Relaxed structures: Fm-3m NaBr(100) on I4/mmm Na2HgO2(001)

5 cells of NaBr(100) on 8 of Na2HgO2(001), with [031] along [1-10]; the film is strained by +1.7% and +1.7% in the plane and −0.4% along its normal. The learned potential PET-MAD placed the film on the substrate, for up to three pairs of terminations. DFT then relaxed up to 6 Å on each side of the interface, with the rest of the substrate held and the rest of the film rigid, and the same atoms of each slab alone.

The interface (35 Br, 24 Hg, 83 Na and 48 O atoms), relaxed in r2SCAN+rVV10:
190
Lattice="6.698 6.698 0 -6.698 6.698 0 0 0 51.84" pbc="T T F"
Na -1.667 1.674 6.695
Na -5.016 5.023 6.695
Na -1.667 5.023 6.695
Na 1.682 5.023 6.695
Na -5.016 8.372 6.695
Na -1.667 8.372 6.695
Na 1.682 8.373 6.695
Na -1.667 11.721 6.695
O -3.339 3.348 7.014
O 0.01 3.348 7.014
O -6.688 6.697 7.014
O -3.339 6.697 7.014
O 0.01 6.697 7.014
O 3.359 6.697 7.014
O -3.339 10.046 7.014
O 0.01 10.046 7.014
Hg -3.342 3.351 9.007
Hg 0.006 3.351 9.007
Hg -6.691 6.7 9.007
Hg -3.343 6.7 9.007
Hg 0.006 6.7 9.007
Hg 3.355 6.7 9.007
Hg -3.343 10.049 9.007
Hg 0.006 10.049 9.007
O -0.003 3.348 10.989
O 3.346 3.348 10.989
O -3.352 6.697 10.989
O -0.003 6.697 10.989
O 3.346 6.697 10.989
O 6.696 6.697 10.989
O -0.003 10.046 10.989
O 3.346 10.046 10.989
Na -1.675 1.674 11.351
Na 1.674 1.675 11.351
Na -5.024 5.023 11.351
Na -1.675 5.023 11.351
Na 1.674 5.024 11.351
Na 5.024 5.024 11.351
Na -1.675 8.372 11.351
Na 1.674 8.373 11.351
Na 0 0 13.276
Na -3.349 3.349 13.276
Na 0 3.349 13.276
Na 3.349 3.349 13.276
Na -3.349 6.698 13.276
Na 0 6.698 13.276
Na 3.349 6.698 13.276
Na 0 10.047 13.276
O -1.675 1.674 13.646
O 1.674 1.675 13.646
O -5.024 5.023 13.646
O -1.675 5.023 13.646
O 1.674 5.024 13.646
O 5.024 5.024 13.646
O -1.675 8.372 13.646
O 1.674 8.373 13.646
Hg -1.675 1.674 15.641
Hg 1.675 1.674 15.641
Hg -5.024 5.023 15.641
Hg -1.675 5.023 15.641
Hg 1.674 5.024 15.641
Hg 5.024 5.024 15.641
Hg -1.675 8.372 15.641
Hg 1.674 8.373 15.641
O -1.675 1.674 17.637
O 1.675 1.674 17.637
O -5.024 5.023 17.637
O -1.675 5.023 17.637
O 1.674 5.024 17.637
O 5.024 5.024 17.637
O -1.675 8.372 17.637
O 1.674 8.373 17.637
Na 0 0 18.007
Na -3.349 3.349 18.007
Na 0 3.349 18.007
Na 3.349 3.349 18.007
Na -3.349 6.698 18.007
Na 0 6.698 18.007
Na 3.349 6.698 18.007
Na 0 10.047 18.007
Na 1.667 5.025 19.922
Na 5.023 5.031 19.922
Na -5.025 8.367 19.92
Na -1.668 8.373 19.919
Na -5.016 5.023 19.971
Na -1.676 5.015 19.972
Na 1.676 8.381 19.973
Na 5.015 8.375 19.975
O 3.349 3.35 20.224
O 0 0.001 20.303
O -0.005 3.347 20.308
O -3.346 6.694 20.298
O 0 6.699 20.302
O 3.346 6.704 20.311
O 0.005 10.051 20.302
O -3.349 3.351 20.598
Hg 3.344 3.347 22.189
Hg -0.009 3.302 22.285
Hg -3.306 6.688 22.274
Hg 0 6.699 22.278
Hg 3.301 6.705 22.289
Hg 6.694 6.694 22.279
Hg 0.007 10.091 22.278
Hg -3.348 3.35 22.587
O 3.341 3.342 24.157
O -0.007 3.276 24.268
O -3.284 6.689 24.255
O -0.001 6.698 24.257
O 3.276 6.698 24.272
O 0.001 10.112 24.26
O -0.007 13.388 24.259
Na 1.639 4.946 24.546
Na 4.943 5.043 24.541
Na -4.955 8.331 24.537
Na -1.649 8.443 24.53
O -3.349 3.35 24.603
Na -1.587 5.039 24.669
Na -5.038 5.108 24.669
Na 5.034 8.28 24.674
Na 1.585 8.363 24.672
Na -3.331 3.376 26.932
Br 3.38 3.397 27.461
Br -0.618 4.772 27.49
Br -4.701 6.102 27.485
Br 4.754 7.386 27.502
Br 0.667 8.712 27.497
Na 0.629 2.118 27.609
Na 2.097 6.137 27.605
Na -2.037 7.346 27.621
Na -0.578 11.38 27.615
Br -3.323 3.395 30.386
Na 3.376 3.395 30.422
Na -0.678 4.721 30.427
Na -4.652 6.038 30.425
Na 4.703 7.448 30.432
Na 0.732 8.762 30.43
Br 0.706 2.052 30.468
Br 2.033 6.063 30.467
Br -1.982 7.421 30.472
Br -0.652 11.433 30.471
Na 0.696 2.054 33.376
Na -3.322 3.393 33.376
Br 3.376 3.394 33.376
Br -0.643 4.733 33.376
Br -4.662 6.073 33.376
Na 2.036 6.073 33.376
Na -1.983 7.412 33.376
Br 4.715 7.412 33.376
Br 0.696 8.752 33.376
Na -0.643 11.431 33.376
Br 0.696 2.054 36.307
Br -3.322 3.393 36.307
Na 3.376 3.394 36.307
Na -0.643 4.733 36.307
Na -4.662 6.073 36.307
Br 2.036 6.073 36.307
Br -1.983 7.412 36.307
Na 4.715 7.412 36.307
Na 0.696 8.752 36.307
Br -0.643 11.431 36.307
Na 0.696 2.054 39.239
Na -3.322 3.393 39.239
Br 3.376 3.394 39.239
Br -0.643 4.733 39.239
Br -4.662 6.073 39.239
Na 2.036 6.073 39.239
Na -1.983 7.412 39.239
Br 4.715 7.412 39.239
Br 0.696 8.752 39.239
Na -0.643 11.431 39.239
Br 0.695 2.053 42.157
Br -3.324 3.393 42.157
Na 3.385 3.399 42.193
Na -0.633 4.739 42.193
Na -4.652 6.078 42.193
Br 2.035 6.072 42.157
Br -1.984 7.412 42.157
Na 4.725 7.418 42.193
Na 0.706 8.758 42.193
Br -0.645 11.43 42.157
Na 0.698 2.054 45.04
Na -3.321 3.394 45.04
Na 2.038 6.073 45.04
Na -1.981 7.413 45.04
Na -0.642 11.431 45.04
Br 3.376 3.392 45.162
Br -0.643 4.731 45.162
Br -4.662 6.071 45.162
Br 4.715 7.411 45.162
Br 0.696 8.75 45.162

The strained slab of Fm-3m NaBr(100) alone (35 Br and 35 Na atoms), relaxed in r2SCAN+rVV10:
70
Lattice="6.698 6.698 0 -6.698 6.698 0 0 0 30.72" pbc="T T F"
Br 3.378 3.397 6.507
Br -0.641 4.739 6.508
Br -4.659 6.077 6.514
Br 4.719 7.413 6.506
Br 0.696 8.755 6.508
Na 0.7 2.059 6.628
Na -3.322 3.397 6.633
Na 2.041 6.077 6.631
Na -1.979 7.417 6.633
Na -0.641 11.437 6.629
Br 0.69 2.064 9.512
Br -3.324 3.396 9.508
Na 3.379 3.397 9.468
Na -0.639 4.73 9.466
Na -4.663 6.078 9.469
Br 2.035 6.077 9.506
Br -1.986 7.415 9.509
Na 4.716 7.415 9.467
Na 0.697 8.752 9.473
Br -0.645 11.435 9.508
Na 0.695 2.053 12.428
Na -3.323 3.393 12.428
Br 3.375 3.393 12.428
Br -0.644 4.732 12.428
Br -4.663 6.072 12.428
Na 2.035 6.072 12.428
Na -1.984 7.412 12.428
Br 4.714 7.412 12.428
Br 0.695 8.751 12.428
Na -0.644 11.43 12.428
Br 0.695 2.053 15.359
Br -3.323 3.393 15.359
Na 3.375 3.393 15.359
Na -0.644 4.732 15.359
Na -4.663 6.072 15.359
Br 2.035 6.072 15.359
Br -1.984 7.412 15.359
Na 4.714 7.412 15.359
Na 0.695 8.751 15.359
Br -0.644 11.43 15.359
Na 0.695 2.053 18.291
Na -3.323 3.393 18.291
Br 3.375 3.393 18.291
Br -0.644 4.732 18.291
Br -4.663 6.072 18.291
Na 2.035 6.072 18.291
Na -1.984 7.412 18.291
Br 4.714 7.412 18.291
Br 0.695 8.751 18.291
Na -0.644 11.43 18.291
Br 0.694 2.052 21.209
Br -3.325 3.392 21.209
Na 3.384 3.399 21.245
Na -0.634 4.738 21.245
Na -4.653 6.078 21.245
Br 2.034 6.071 21.209
Br -1.985 7.411 21.209
Na 4.724 7.417 21.245
Na 0.705 8.757 21.245
Br -0.646 11.43 21.209
Na 0.697 2.054 24.092
Na -3.322 3.393 24.092
Na 2.037 6.072 24.092
Na -1.982 7.412 24.092
Na -0.643 11.431 24.092
Br 3.375 3.391 24.214
Br -0.644 4.731 24.214
Br -4.663 6.07 24.214
Br 4.714 7.41 24.214
Br 0.695 8.75 24.214
